Relaxed structures: Im-3m W(100) on Fm-3m BaO(100)

8 cells of W(100) on 5 of BaO(100), with [011] along [01-3]; the film is strained by −2.4% and −2.4% in the plane and +1.9% along its normal. The learned potential PET-MAD placed the film on the substrate, for up to three pairs of terminations. DFT then relaxed up to 6 Å on each side of the interface, with the rest of the substrate held and the rest of the film rigid, and the same atoms of each slab alone.

The interface (Ba35O35W64), relaxed in r2SCAN+rVV10:
134
Lattice="3.9007 7.8013 0 -7.8013 3.9007 0 0 0 44.8" pbc="T T F"
Ba -3.901 3.9 7.179
Ba 0 3.9 7.179
Ba -3.901 7.8 7.179
Ba -0.001 7.8 7.179
Ba 3.9 7.8 7.179
O -1.955 1.942 7.317
O -5.856 5.843 7.317
O -1.955 5.843 7.317
O 1.946 5.843 7.317
O -1.955 9.743 7.317
O -0.007 0.004 9.851
Ba -1.947 1.954 9.909
O -3.908 3.905 9.851
O -0.007 3.905 9.851
Ba -5.848 5.855 9.909
Ba -1.947 5.855 9.909
Ba 1.953 5.855 9.909
O -3.908 7.806 9.851
O -0.007 7.806 9.851
Ba -1.947 9.755 9.909
Ba 0 0 12.689
O -1.95 1.95 12.689
Ba -3.901 3.901 12.689
Ba 0 3.901 12.689
O -5.851 5.851 12.689
O -1.95 5.851 12.689
O 1.95 5.851 12.689
Ba -3.901 7.801 12.689
Ba 0 7.801 12.689
O -1.95 9.752 12.689
O 0 0 15.447
Ba -1.95 1.95 15.447
O -3.901 3.901 15.447
O 0 3.901 15.447
Ba -5.851 5.851 15.447
Ba -1.95 5.851 15.447
Ba 1.95 5.851 15.447
O -3.901 7.801 15.447
O 0 7.801 15.447
Ba -1.95 9.752 15.447
Ba 0 0 18.206
O -1.95 1.95 18.206
Ba -3.901 3.901 18.206
Ba 0 3.901 18.206
O -5.851 5.851 18.206
O -1.95 5.851 18.206
O 1.95 5.851 18.206
Ba -3.901 7.801 18.206
Ba 0 7.801 18.206
O -1.95 9.752 18.206
Ba -1.924 1.903 20.881
O -3.828 3.926 20.882
O -0.074 3.88 20.884
Ba 1.905 5.826 20.878
Ba -5.849 5.852 20.936
Ba -1.974 5.896 20.875
O 0 7.802 20.892
O -3.925 7.876 20.881
Ba -1.904 9.776 20.878
O -3.878 11.63 20.884
Ba -0.332 3.299 23.708
Ba -3.567 4.511 23.709
Ba -0.001 7.804 23.666
Ba -4.505 8.141 23.709
Ba -3.292 11.374 23.707
O -1.488 1.02 24.147
O 1.017 5.393 24.149
O -5.85 5.856 24.094
O -1.015 10.217 24.148
O -2.411 6.788 24.15
W -1.314 0.935 26.078
W -4.833 2.589 26.079
W 0.93 5.22 26.083
W -2.586 6.872 26.082
W -5.849 5.854 26.216
W -1.951 3.902 26.419
W -3.897 9.76 26.419
W 0.001 7.806 26.519
W 0.031 2.919 27.723
W -6.814 3.936 27.724
W -3.93 4.891 27.72
W -4.884 7.776 27.721
W -2.917 1.99 27.899
W -0.982 5.82 27.9
W 1.987 6.825 27.899
W -1.985 8.789 27.898
W -0.959 0.989 29.449
W -4.884 2.945 29.449
W 0.987 4.865 29.449
W -5.85 5.856 29.419
W -2.94 6.821 29.449
W -1.949 3.905 29.488
W 0.001 7.806 29.492
W -3.899 9.756 29.488
W 0.008 2.929 31.032
W -6.823 3.914 31.032
W -3.907 4.884 31.032
W -4.878 7.8 31.032
W -2.921 1.961 31.064
W -0.976 5.851 31.064
W 1.957 6.829 31.064
W -1.954 8.784 31.064
W -0.973 0.98 32.668
W -4.874 2.93 32.668
W -1.949 3.905 32.668
W 0.977 4.881 32.668
W -5.849 5.856 32.668
W -2.924 6.831 32.668
W 0.002 7.806 32.668
W -3.899 9.757 32.668
W -2.923 1.956 34.25
W 0.002 2.931 34.25
W -6.824 3.906 34.25
W -3.898 4.881 34.25
W -0.973 5.857 34.25
W 1.953 6.832 34.25
W -4.874 7.807 34.25
W -1.948 8.782 34.25
W -0.97 0.982 35.91
W -4.87 2.932 35.91
W -1.945 3.907 35.91
W 0.981 4.883 35.91
W -5.846 5.858 35.91
W -2.92 6.833 35.91
W 0.005 7.808 35.91
W -3.895 9.758 35.91
W -2.915 1.954 37.37
W 0.01 2.929 37.37
W -6.816 3.905 37.37
W -3.891 4.88 37.37
W -0.965 5.855 37.37
W 1.961 6.83 37.37
W -4.866 7.805 37.37
W -1.94 8.78 37.37

The strained slab of Im-3m W(100) alone (W64), relaxed in r2SCAN+rVV10:
64
Lattice="3.9007 7.8013 0 -7.8013 3.9007 0 0 0 25.6" pbc="T T F"
W -1.11 0.721 7.254
W -5.013 2.674 7.254
W -1.874 4.092 7.254
W 0.839 4.623 7.254
W -5.769 6.038 7.254
W -3.065 6.576 7.254
W 0.079 7.991 7.254
W -3.817 9.938 7.254
W -2.941 1.943 8.796
W -0.042 2.869 8.796
W -6.842 3.894 8.797
W -3.942 4.82 8.798
W -0.991 5.844 8.796
W 1.909 6.77 8.796
W -4.892 7.794 8.797
W -1.991 8.72 8.798
W -1.008 0.934 10.422
W -4.909 2.885 10.422
W -1.974 3.878 10.422
W 0.942 4.835 10.422
W -5.875 5.828 10.422
W -2.959 6.785 10.422
W -0.024 7.779 10.422
W -3.925 9.729 10.422
W -2.954 1.919 12.013
W -0.029 2.894 12.013
W -6.855 3.869 12.014
W -3.929 4.844 12.014
W -1.004 5.82 12.013
W 1.922 6.794 12.013
W -4.904 7.77 12.014
W -1.979 8.745 12.014
W -1.004 0.944 13.634
W -4.904 2.894 13.634
W -1.979 3.869 13.634
W 0.947 4.844 13.634
W -5.88 5.819 13.634
W -2.954 6.795 13.634
W -0.028 7.77 13.634
W -3.929 9.72 13.634
W -2.953 1.919 15.216
W -0.028 2.895 15.216
W -6.854 3.87 15.216
W -3.929 4.845 15.216
W -1.003 5.82 15.216
W 1.922 6.795 15.216
W -4.904 7.77 15.216
W -1.978 8.746 15.216
W -1 0.946 16.876
W -4.901 2.896 16.876
W -1.975 3.871 16.876
W 0.95 4.846 16.876
W -5.876 5.821 16.876
W -2.95 6.796 16.876
W -0.025 7.772 16.876
W -3.926 9.722 16.876
W -2.946 1.918 18.336
W -0.02 2.893 18.336
W -6.846 3.868 18.336
W -3.921 4.843 18.336
W -0.995 5.818 18.336
W 1.93 6.794 18.336
W -4.896 7.769 18.336
W -1.97 8.744 18.336
